Relaxed structures: P4/mbm Ta3B2(100) on P4/nmm NdOCl(001)

4 cells of Ta3B2(100) on 5 of NdOCl(001), with [012] along [120]; the film is strained by +3.3% and −2.8% in the plane and +0.1% along its normal. The learned potential PET-MAD placed the film on the substrate, for up to three pairs of terminations. DFT then relaxed up to 6 Å on each side of the interface, with the rest of the substrate held and the rest of the film rigid, and the same atoms of each slab alone.

The interface (32 B, 30 Cl, 30 Nd, 30 O and 48 Ta atoms), relaxed in r2SCAN+rVV10:
170
Lattice="4.0312 8.0624 0 -8.0624 4.0312 0 0 0 46.08" pbc="T T F"
Cl -6.047 4.033 6.888
Cl -2.016 4.033 6.888
Cl 2.015 4.033 6.888
Cl -2.016 8.064 6.888
Cl 2.015 8.064 6.888
Nd -4.029 2.016 8.326
Nd 0.002 2.016 8.326
Nd -4.029 6.047 8.326
Nd 0.002 6.047 8.326
Nd -4.029 10.078 8.326
O -2.011 2.016 9.569
O -8.057 4.032 9.572
O -4.026 4.032 9.572
O 0.005 4.032 9.572
O -6.042 6.048 9.569
O -2.011 6.048 9.569
O 2.02 6.048 9.569
O -4.026 8.064 9.572
O 0.005 8.064 9.572
O -2.011 10.079 9.569
Nd -6.044 4.033 10.809
Nd -2.013 4.033 10.809
Nd -6.044 8.064 10.809
Nd -2.013 8.064 10.809
Nd 2.018 8.064 10.809
Cl -4.031 2.016 12.201
Cl 0 2.016 12.201
Cl -4.031 6.047 12.201
Cl 0 6.047 12.201
Cl -4.031 10.078 12.201
Cl -6.047 4.031 13.933
Cl -2.016 4.031 13.933
Cl 2.016 4.031 13.933
Cl -2.016 8.062 13.933
Cl 2.016 8.062 13.933
Nd -4.031 2.016 15.264
Nd 0 2.016 15.264
Nd -4.031 6.047 15.264
Nd 0 6.047 15.264
Nd -4.031 10.078 15.264
O 0 0 16.449
O -2.016 2.016 16.449
O -4.031 4.031 16.449
O 0 4.031 16.449
O -6.047 6.047 16.449
O -2.016 6.047 16.449
O 2.016 6.047 16.449
O -4.031 8.062 16.449
O 0 8.062 16.449
O -2.016 10.078 16.449
Nd -6.047 4.031 17.635
Nd -2.016 4.031 17.635
Nd 2.016 4.031 17.635
Nd -2.016 8.062 17.635
Nd 2.016 8.062 17.635
Cl -4.031 2.016 18.966
Cl 0 2.016 18.966
Cl -4.031 6.047 18.966
Cl 0 6.047 18.966
Cl -4.031 10.078 18.966
Cl -6.047 4.031 20.698
Cl -2.016 4.031 20.698
Cl 2.016 4.031 20.698
Cl -2.016 8.062 20.698
Cl 2.016 8.062 20.698
Nd -0.017 1.996 22.019
Nd -4.048 6.013 22.014
Nd 0.001 6.031 22.024
Nd -4.023 10.048 22.033
Nd -0.007 10.039 22.053
O -4.036 3.99 23.237
O -0.013 4.002 23.157
O -6.047 6.034 23.199
O -2.029 6.024 23.185
O 2.015 6.018 23.205
O -4.037 8.023 23.215
O 4.012 8.043 23.179
O -2.005 10.044 23.235
O -2.049 1.971 23.289
O -0.005 8.041 23.303
Nd -6.077 4.039 24.403
Nd -2.017 4.025 24.377
Nd -6.043 8.025 24.424
Nd -2.066 8.019 24.405
Nd 2.047 7.98 24.42
Cl -0.021 5.818 25.53
Cl 0.017 2.008 25.584
Cl -4.017 10.129 25.687
Cl -3.906 5.949 25.823
Cl -0.404 10.214 26.223
Ta 0.952 2.269 27.97
Ta -6.07 3.271 28.019
Ta 0.015 5.364 27.991
Ta -0.949 8.387 28.066
B 0.054 0.265 28.533
B -0.979 3.356 28.473
B -1.926 6.406 28.506
B -2.942 9.349 28.552
Ta -4.462 5.523 28.743
Ta -5.502 8.531 28.837
Ta -3.393 2.535 28.865
Ta 1.613 7.532 28.892
B 0.287 3.737 29.704
B -6.757 4.751 29.724
B -0.708 6.759 29.756
B -1.725 9.786 29.775
Ta -1.044 1.624 30.074
Ta -2.055 4.656 30.058
Ta -3.046 7.664 30.076
Ta -4.055 10.681 30.093
Ta -5.005 3.658 30.942
Ta 1.044 5.666 30.946
Ta -6.016 6.677 30.925
Ta 0.035 8.697 30.951
B -2.823 2.71 31.346
B -3.837 5.727 31.343
B 2.222 7.742 31.364
B -4.832 8.746 31.358
Ta -0.435 3.502 32.057
Ta -7.487 4.511 32.063
Ta -1.441 6.521 32.068
Ta -2.444 9.543 32.075
B -4.112 2.276 32.723
B 1.936 4.282 32.723
B -5.121 5.298 32.716
B 0.928 7.309 32.729
Ta -1.883 1.337 33.149
Ta -2.89 4.36 33.149
Ta 3.156 6.375 33.149
Ta -3.898 7.383 33.149
Ta 1.142 2.344 34.047
Ta -5.912 3.352 34.047
Ta 0.134 5.367 34.047
Ta -0.874 8.391 34.047
B -0.075 0.259 34.47
B -1.083 3.282 34.47
B -2.091 6.305 34.47
B -3.099 9.329 34.47
Ta -3.449 2.494 35.122
Ta -4.456 5.517 35.122
Ta 1.59 7.533 35.122
Ta -5.464 8.54 35.122
B 0.21 3.714 35.821
B -6.845 4.722 35.821
B -0.798 6.737 35.821
B -1.806 9.761 35.821
Ta -0.985 1.634 36.242
Ta -1.992 4.658 36.242
Ta -3 7.681 36.242
Ta -4.008 10.705 36.242
Ta -5.039 3.643 37.093
Ta 1.008 5.658 37.093
Ta -6.047 6.666 37.093
Ta 0 8.681 37.093
B -2.724 2.734 37.472
B -3.732 5.758 37.472
B 2.315 7.773 37.472
B -4.74 8.781 37.472
Ta -0.428 3.499 38.353
Ta -7.482 4.507 38.353
Ta -1.436 6.523 38.353
Ta -2.443 9.546 38.353
B -3.997 2.311 38.672
B 2.05 4.327 38.672
B -5.004 5.334 38.672
B 1.042 7.35 38.672
Ta -2.037 1.284 39.151
Ta -3.045 4.307 39.151
Ta 3.002 6.323 39.151
Ta -4.053 7.33 39.151

The strained slab of P4/mbm Ta3B2(100) alone (32 B and 48 Ta atoms), relaxed in r2SCAN+rVV10:
80
Lattice="4.0312 8.0624 0 -8.0624 4.0312 0 0 0 25.6" pbc="T T F"
Ta 0.996 2.219 7.231
Ta -6.059 3.227 7.231
Ta -0.012 5.242 7.231
Ta -1.02 8.266 7.231
B 0.045 0.222 7.694
B -0.963 3.246 7.694
B -1.971 6.269 7.694
B -2.979 9.292 7.694
Ta -3.449 2.417 8.04
Ta -4.456 5.44 8.04
Ta 1.59 7.456 8.04
Ta -5.464 8.464 8.04
B 0.272 3.657 8.93
B -6.782 4.665 8.93
B -0.736 6.681 8.93
B -1.743 9.704 8.93
Ta -1.056 1.535 9.279
Ta -2.064 4.558 9.279
Ta -3.072 7.582 9.279
Ta -4.08 10.605 9.279
Ta -5.033 3.569 10.142
Ta 1.014 5.584 10.142
Ta -6.041 6.592 10.142
Ta 0.006 8.608 10.142
B -2.849 2.617 10.557
B -3.857 5.64 10.557
B 2.19 7.656 10.557
B -4.865 8.664 10.557
Ta -0.459 3.413 11.262
Ta -7.514 4.421 11.262
Ta -1.467 6.437 11.262
Ta -2.475 9.46 11.262
B -4.136 2.188 11.924
B 1.911 4.203 11.924
B -5.144 5.211 11.924
B 0.903 7.227 11.924
Ta -1.908 1.251 12.352
Ta -2.916 4.274 12.352
Ta 3.131 6.29 12.352
Ta -3.924 7.298 12.352
Ta 1.116 2.259 13.25
Ta -5.938 3.266 13.25
Ta 0.109 5.282 13.25
Ta -0.899 8.305 13.25
B -0.101 0.173 13.673
B -1.109 3.197 13.673
B -2.117 6.22 13.673
B -3.125 9.243 13.673
Ta -3.474 2.408 14.326
Ta -4.482 5.432 14.326
Ta 1.565 7.447 14.326
Ta -5.49 8.455 14.326
B 0.184 3.628 15.025
B -6.871 4.636 15.025
B -0.824 6.652 15.025
B -1.832 9.675 15.025
Ta -1.01 1.549 15.445
Ta -2.018 4.572 15.445
Ta -3.026 7.596 15.445
Ta -4.034 10.619 15.445
Ta -5.065 3.557 16.296
Ta 0.982 5.573 16.296
Ta -6.073 6.58 16.296
Ta -0.026 8.596 16.296
B -2.75 2.649 16.675
B -3.758 5.672 16.675
B 2.289 7.688 16.675
B -4.766 8.696 16.675
Ta -0.453 3.414 17.557
Ta -7.508 4.422 17.557
Ta -1.461 6.437 17.557
Ta -2.469 9.461 17.557
B -4.022 2.225 17.875
B 2.024 4.241 17.875
B -5.03 5.249 17.875
B 1.017 7.264 17.875
Ta -2.063 1.198 18.354
Ta -3.071 4.222 18.354
Ta 2.976 6.237 18.354
Ta -4.079 7.245 18.354

The interface (32 B, 30 Cl, 30 Nd, 30 O and 48 Ta atoms), relaxed in r2SCAN+rVV10:
170
Lattice="4.0312 8.0624 0 -8.0624 4.0312 0 0 0 46.08" pbc="T T F"
Cl -6.047 4.033 6.836
Cl -2.016 4.033 6.836
Cl 2.015 4.033 6.836
Cl -2.016 8.064 6.836
Cl 2.015 8.064 6.836
Nd -4.029 2.016 8.274
Nd 0.002 2.016 8.274
Nd -4.029 6.047 8.274
Nd 0.002 6.047 8.274
Nd -4.029 10.078 8.274
O -2.011 2.016 9.517
O -8.057 4.032 9.519
O -4.026 4.032 9.519
O 0.005 4.032 9.519
O -6.042 6.048 9.517
O -2.011 6.048 9.517
O 2.02 6.048 9.517
O -4.026 8.064 9.519
O 0.005 8.064 9.519
O -2.011 10.079 9.517
Nd -6.044 4.033 10.756
Nd -2.013 4.033 10.756
Nd -6.044 8.064 10.756
Nd -2.013 8.064 10.756
Nd 2.018 8.064 10.756
Cl -4.031 2.016 12.148
Cl 0 2.016 12.148
Cl -4.031 6.047 12.148
Cl 0 6.047 12.148
Cl -4.031 10.078 12.148
Cl -6.047 4.031 13.881
Cl -2.016 4.031 13.881
Cl 2.016 4.031 13.881
Cl -2.016 8.062 13.881
Cl 2.016 8.062 13.881
Nd -4.031 2.016 15.211
Nd 0 2.016 15.211
Nd -4.031 6.047 15.211
Nd 0 6.047 15.211
Nd -4.031 10.078 15.211
O 0 0 16.397
O -2.016 2.016 16.397
O -4.031 4.031 16.397
O 0 4.031 16.397
O -6.047 6.047 16.397
O -2.016 6.047 16.397
O 2.016 6.047 16.397
O -4.031 8.062 16.397
O 0 8.062 16.397
O -2.016 10.078 16.397
Nd -6.047 4.031 17.583
Nd -2.016 4.031 17.583
Nd 2.016 4.031 17.583
Nd -2.016 8.062 17.583
Nd 2.016 8.062 17.583
Cl -4.031 2.016 18.914
Cl 0 2.016 18.914
Cl -4.031 6.047 18.914
Cl 0 6.047 18.914
Cl -4.031 10.078 18.914
Cl -6.047 4.031 20.646
Cl -2.016 4.031 20.646
Cl 2.016 4.031 20.646
Cl -2.016 8.062 20.646
Cl 2.016 8.062 20.646
Nd -0.018 6.037 21.948
Nd -4.056 2.033 21.968
Nd 0.008 1.994 21.965
Nd -4.062 6.07 22
Nd -4.02 10.075 22.006
O -2.014 2.012 23.082
O 0.006 4 23.141
O 1.998 6.039 23.113
O -2.035 6.062 23.115
O -0.033 8.072 23.124
O -4.072 4.045 23.154
O -6.066 6.048 23.245
O -4.051 8.085 23.228
O -4.016 12.083 23.197
O -2.015 10.077 23.267
Nd -2.02 4.041 24.307
Nd 1.952 8.08 24.282
Nd -6.032 4.03 24.401
Nd 1.957 4.068 24.365
Nd -1.996 8.014 24.38
Cl -0.028 5.998 25.602
Cl -3.965 6.067 25.646
Cl -3.679 2.084 25.703
Cl -4.345 10.176 25.689
Cl -0.172 1.804 25.841
Ta -1.953 2.695 27.71
Ta -2.644 5.621 27.772
Ta 3.631 7.785 27.778
Ta -3.709 8.943 27.799
B -5.827 8.046 28.587
B -4.84 5.067 28.692
B 1.188 7.071 28.675
B -3.852 2.002 28.765
Ta 0.898 1.953 28.929
Ta -0.103 4.943 28.861
Ta -1.156 7.956 28.891
Ta -2.099 11.007 28.939
Ta 2.942 5.974 29.788
Ta -4.094 6.969 29.81
Ta 1.965 8.977 29.808
Ta -3.099 3.942 29.863
B -1.879 6.018 30.146
B -0.886 3.013 30.154
B -7.93 4.027 30.167
B -2.91 9.047 30.173
Ta 1.44 3.782 30.875
Ta -5.617 4.803 30.907
Ta 0.426 6.803 30.887
Ta -0.58 9.812 30.916
B -2.207 2.554 31.608
B -3.222 5.587 31.604
B 2.824 7.606 31.59
B -4.231 8.604 31.588
Ta 0.005 1.627 31.989
Ta -0.997 4.647 31.993
Ta -2.015 7.666 31.991
Ta -3.019 10.698 31.996
Ta -4.025 3.637 32.898
Ta 2.023 5.655 32.883
Ta -5.034 6.667 32.888
Ta 1.019 8.673 32.889
B 0.811 3.57 33.316
B -6.244 4.578 33.316
B -0.197 6.593 33.316
B -1.205 9.617 33.316
Ta -1.564 2.78 33.992
Ta -2.572 5.803 33.992
Ta 3.475 7.819 33.992
Ta -3.579 8.826 33.992
B -3.935 1.99 34.651
B -4.942 5.014 34.651
B 1.104 7.029 34.651
B -5.95 8.037 34.651
Ta 0.876 1.913 35.089
Ta -0.132 4.936 35.089
Ta -1.14 7.96 35.089
Ta -2.148 10.983 35.089
Ta -3.128 3.937 35.969
Ta 2.919 5.953 35.969
Ta -4.136 6.961 35.969
Ta 1.911 8.976 35.969
B -0.918 2.994 36.452
B -7.972 4.002 36.452
B -1.925 6.018 36.452
B -2.933 9.041 36.452
Ta 1.465 3.788 37.025
Ta -5.59 4.796 37.025
Ta 0.457 6.812 37.025
Ta -0.551 9.835 37.025
B -2.263 2.545 37.739
B -3.27 5.568 37.739
B 2.776 7.584 37.739
B -4.278 8.592 37.739
Ta -0.011 1.619 38.242
Ta -1.019 4.643 38.242
Ta -2.026 7.666 38.242
Ta -3.034 10.69 38.242
Ta -4.108 3.612 38.995
Ta 1.938 5.627 38.995
Ta -5.116 6.635 38.995
Ta 0.931 8.651 38.995
B 0.867 3.591 39.196
B -6.188 4.599 39.196
B -0.141 6.614 39.196
B -1.149 9.638 39.196

The strained slab of P4/mbm Ta3B2(100) alone (32 B and 48 Ta atoms), relaxed in r2SCAN+rVV10:
80
Lattice="4.0312 8.0624 0 -8.0624 4.0312 0 0 0 25.6" pbc="T T F"
Ta -1.777 2.741 7.116
Ta -2.794 5.746 7.113
Ta 3.253 7.759 7.113
Ta -3.796 8.787 7.115
B -3.904 2.021 7.918
B -4.915 5.049 7.918
B 1.132 7.064 7.918
B -5.92 8.068 7.918
Ta 0.847 1.927 8.127
Ta -0.157 4.953 8.124
Ta -1.168 7.974 8.126
Ta -2.171 11 8.124
Ta -3.163 3.95 9.106
Ta 2.884 5.965 9.107
Ta -4.17 6.974 9.105
Ta 1.876 8.99 9.105
B -0.941 3.012 9.405
B -7.996 4.018 9.405
B -1.95 6.034 9.405
B -2.956 9.059 9.405
Ta 1.36 3.778 10.158
Ta -5.694 4.787 10.159
Ta 0.352 6.802 10.158
Ta -0.655 9.825 10.159
B -2.29 2.561 10.885
B -3.297 5.585 10.885
B 2.749 7.601 10.885
B -4.305 8.608 10.885
Ta -0.066 1.623 11.246
Ta -1.073 4.647 11.246
Ta -2.081 7.67 11.246
Ta -3.088 10.694 11.246
Ta -4.101 3.638 12.154
Ta 1.946 5.653 12.154
Ta -5.109 6.661 12.154
Ta 0.938 8.677 12.154
B 0.737 3.57 12.584
B -6.317 4.578 12.584
B -0.27 6.593 12.584
B -1.278 9.617 12.584
Ta -1.637 2.78 13.26
Ta -2.645 5.803 13.26
Ta 3.402 7.819 13.26
Ta -3.653 8.826 13.26
B -5.016 5.014 13.919
B 1.031 7.029 13.919
B -6.023 8.037 13.919
B 0.023 10.053 13.919
Ta 0.802 1.913 14.357
Ta -0.205 4.936 14.357
Ta -1.213 7.959 14.357
Ta -2.221 10.983 14.357
Ta -3.201 3.937 15.237
Ta 2.846 5.953 15.237
Ta -4.209 6.961 15.237
Ta 1.838 8.976 15.237
B -0.991 2.994 15.72
B -1.998 6.018 15.72
B -3.006 9.041 15.72
B -4.014 12.065 15.72
Ta 1.391 3.788 16.293
Ta -5.663 4.796 16.293
Ta 0.384 6.812 16.293
Ta -0.624 9.835 16.293
B -2.336 2.545 17.006
B -3.343 5.568 17.006
B 2.703 7.584 17.006
B -4.351 8.592 17.006
Ta -0.084 1.619 17.51
Ta -1.092 4.643 17.51
Ta -2.1 7.666 17.51
Ta -3.107 10.689 17.51
Ta -4.181 3.612 18.262
Ta 1.865 5.627 18.262
Ta -5.189 6.635 18.262
Ta 0.858 8.651 18.262
B 0.794 3.591 18.463
B -6.261 4.599 18.463
B -0.214 6.614 18.463
B -1.222 9.638 18.463

The interface (32 B, 30 Cl, 30 Nd, 30 O and 48 Ta atoms), relaxed in r2SCAN+rVV10:
170
Lattice="4.0312 8.0624 0 -8.0624 4.0312 0 0 0 46.08" pbc="T T F"
Cl -6.047 4.033 6.718
Cl -2.016 4.033 6.718
Cl 2.015 4.033 6.718
Cl -2.016 8.064 6.718
Cl 2.015 8.064 6.718
Nd -4.029 2.016 8.155
Nd 0.002 2.016 8.155
Nd -4.029 6.047 8.155
Nd 0.002 6.047 8.155
Nd -4.029 10.078 8.155
O -2.011 2.016 9.398
O -8.057 4.032 9.401
O -4.026 4.032 9.401
O 0.005 4.032 9.401
O -6.042 6.048 9.398
O -2.011 6.048 9.398
O 2.02 6.048 9.398
O -4.026 8.064 9.401
O 0.005 8.064 9.401
O -2.011 10.079 9.398
Nd -6.044 4.033 10.638
Nd -2.013 4.033 10.638
Nd -6.044 8.064 10.638
Nd -2.013 8.064 10.638
Nd 2.018 8.064 10.638
Cl -4.031 2.016 12.03
Cl 0 2.016 12.03
Cl -4.031 6.047 12.03
Cl 0 6.047 12.03
Cl -4.031 10.078 12.03
Cl -6.047 4.031 13.762
Cl -2.016 4.031 13.762
Cl 2.016 4.031 13.762
Cl -2.016 8.062 13.762
Cl 2.016 8.062 13.762
Nd -4.031 2.016 15.093
Nd 0 2.016 15.093
Nd -4.031 6.047 15.093
Nd 0 6.047 15.093
Nd -4.031 10.078 15.093
O 0 0 16.279
O -2.016 2.016 16.279
O -4.031 4.031 16.279
O 0 4.031 16.279
O -6.047 6.047 16.279
O -2.016 6.047 16.279
O 2.016 6.047 16.279
O -4.031 8.062 16.279
O 0 8.062 16.279
O -2.016 10.078 16.279
Nd -6.047 4.031 17.465
Nd -2.016 4.031 17.465
Nd 2.016 4.031 17.465
Nd -2.016 8.062 17.465
Nd 2.016 8.062 17.465
Cl -4.031 2.016 18.795
Cl 0 2.016 18.795
Cl -4.031 6.047 18.795
Cl 0 6.047 18.795
Cl -4.031 10.078 18.795
Cl -6.047 4.031 20.527
Cl -2.016 4.031 20.527
Cl 2.016 4.031 20.527
Cl -2.016 8.062 20.527
Cl 2.016 8.062 20.527
Nd -4.015 6.01 21.845
Nd -4.039 10.094 21.846
Nd -3.973 1.994 21.851
Nd -0.042 2.059 21.883
Nd -0.043 6.039 21.886
O -1.971 10.057 22.914
O -0.038 0.061 23.022
O -3.996 3.994 23.016
O -6.077 6.053 22.994
O 1.976 6.072 23.004
O -4.003 8.023 22.96
O -0.04 4.047 23.149
O -2.023 6.021 23.149
O 0 8.053 23.058
O -2.002 2.035 23.221
Nd -6.053 3.978 24.108
Nd -6.002 8.094 24.133
Nd -2.031 8.081 24.219
Nd 1.996 8.044 24.286
Nd -2.061 4.048 24.406
Cl -3.924 10.09 25.169
Cl -4.312 5.753 25.457
Cl -0.276 10.022 25.571
Cl 0.048 6.441 25.863
Cl 0.708 3.119 26.34
B -1.406 0.948 27.75
B -2.359 4.064 27.778
B -3.331 7.159 27.881
B -4.443 10.082 27.899
Ta -3.447 2.027 28.008
Ta 1.545 7.006 28.041
Ta -4.439 5.055 28.057
Ta -5.499 8.075 28.104
Ta -0.463 2.989 28.801
Ta -1.491 6.044 28.817
Ta -2.535 9.058 28.847
Ta -7.584 3.968 28.857
B -5.3 3.089 29.27
B 0.712 5.082 29.315
B -6.327 6.061 29.317
B -0.281 8.125 29.277
Ta -2.975 3.851 30.01
Ta -4.005 6.859 30.033
Ta 2.05 8.886 30.009
Ta -5.023 9.886 30.075
B 0.389 1.606 30.614
B -0.618 4.627 30.601
B -1.612 7.67 30.615
B -2.627 10.693 30.635
Ta 1.569 3.683 31.093
Ta -5.476 4.689 31.092
Ta 0.572 6.718 31.084
Ta -0.418 9.742 31.076
Ta -1.399 2.697 31.965
Ta -2.4 5.719 31.967
Ta 3.634 7.739 31.98
Ta -3.408 8.739 31.979
B -3.64 3.626 32.406
B 2.397 5.64 32.424
B -4.653 6.647 32.413
B 1.393 8.668 32.405
Ta 0.029 4.85 33.087
Ta -7.026 5.858 33.087
Ta -0.979 7.873 33.087
Ta -1.987 10.897 33.087
B -1.339 1.038 33.765
B -2.347 4.061 33.765
B -3.355 7.084 33.765
B -4.362 10.108 33.765
Ta -3.563 1.973 34.173
Ta -4.571 4.997 34.173
Ta 1.475 7.012 34.173
Ta -5.579 8.02 34.173
Ta -0.544 2.981 35.076
Ta -7.598 3.988 35.076
Ta -1.552 6.004 35.076
Ta -2.559 9.027 35.076
B -5.379 3.047 35.467
B 0.668 5.062 35.467
B -6.387 6.07 35.467
B -0.34 8.086 35.467
Ta -2.979 3.848 36.173
Ta -3.987 6.871 36.173
Ta 2.059 8.887 36.173
Ta -4.995 9.894 36.173
B 0.342 1.594 36.898
B -0.666 4.617 36.898
B -1.673 7.641 36.898
B -2.681 10.664 36.898
Ta 1.547 3.675 37.23
Ta -5.508 4.683 37.23
Ta 0.539 6.699 37.23
Ta -0.469 9.722 37.23
Ta -1.445 2.681 38.17
Ta -2.453 5.704 38.17
Ta 3.594 7.72 38.17
Ta -3.461 8.727 38.17
B -3.737 3.597 38.374
B 2.31 5.612 38.374
B -4.745 6.62 38.374
B 1.302 8.636 38.374
Ta 0.17 4.895 39.206
Ta -6.885 5.903 39.206
Ta -0.838 7.919 39.206
Ta -1.846 10.942 39.206

The strained slab of P4/mbm Ta3B2(100) alone (32 B and 48 Ta atoms), relaxed in r2SCAN+rVV10:
80
Lattice="4.0312 8.0624 0 -8.0624 4.0312 0 0 0 25.6" pbc="T T F"
B -1.337 1.033 7.085
B -2.344 4.056 7.085
B -3.352 7.08 7.085
B -4.36 10.103 7.085
Ta -3.407 2.022 7.325
Ta -4.415 5.046 7.325
Ta 1.632 7.061 7.325
Ta -5.423 8.069 7.325
Ta -0.488 2.995 8.08
Ta -7.543 4.003 8.08
Ta -1.496 6.019 8.08
Ta -2.504 9.042 8.08
B -5.306 3.069 8.547
B 0.741 5.084 8.547
B -6.314 6.092 8.547
B -0.267 8.108 8.547
Ta -2.984 3.843 9.286
Ta -3.992 6.866 9.286
Ta 2.055 8.882 9.286
Ta -5 9.89 9.286
B 0.406 1.614 9.866
B -0.602 4.637 9.866
B -1.61 7.66 9.866
B -2.617 10.684 9.866
Ta 1.585 3.686 10.347
Ta -5.47 4.694 10.347
Ta 0.577 6.709 10.347
Ta -0.431 9.733 10.347
Ta -1.388 2.696 11.229
Ta -2.396 5.719 11.229
Ta 3.651 7.734 11.229
Ta -3.403 8.742 11.229
B -3.637 3.625 11.666
B 2.41 5.641 11.666
B -4.645 6.648 11.666
B 1.402 8.664 11.666
Ta 0.039 4.85 12.341
Ta -7.016 5.858 12.341
Ta -0.969 7.873 12.341
Ta -1.977 10.897 12.341
B -1.329 1.038 13.019
B -2.337 4.061 13.019
B -3.345 7.084 13.019
B -4.352 10.108 13.019
Ta -3.553 1.973 13.428
Ta -4.561 4.996 13.428
Ta 1.486 7.012 13.428
Ta -5.569 8.02 13.428
Ta -0.534 2.98 14.33
Ta -7.588 3.988 14.33
Ta -1.542 6.004 14.33
Ta -2.549 9.027 14.33
B -5.369 3.047 14.721
B 0.678 5.062 14.721
B -6.377 6.07 14.721
B -0.33 8.086 14.721
Ta -2.969 3.848 15.428
Ta -3.977 6.871 15.428
Ta 2.07 8.886 15.428
Ta -4.985 9.894 15.428
B 0.352 1.594 16.152
B -0.656 4.617 16.152
B -1.663 7.641 16.152
B -2.671 10.664 16.152
Ta 1.557 3.675 16.484
Ta -5.497 4.683 16.484
Ta 0.549 6.699 16.484
Ta -0.458 9.722 16.484
Ta -1.435 2.68 17.424
Ta -2.443 5.704 17.424
Ta 3.604 7.72 17.424
Ta -3.451 8.727 17.424
B -3.727 3.596 17.629
B 2.32 5.612 17.629
B -4.735 6.62 17.629
B 1.312 8.635 17.629
Ta 0.18 4.895 18.46
Ta -6.875 5.903 18.46
Ta -0.828 7.919 18.46
Ta -1.836 10.942 18.46
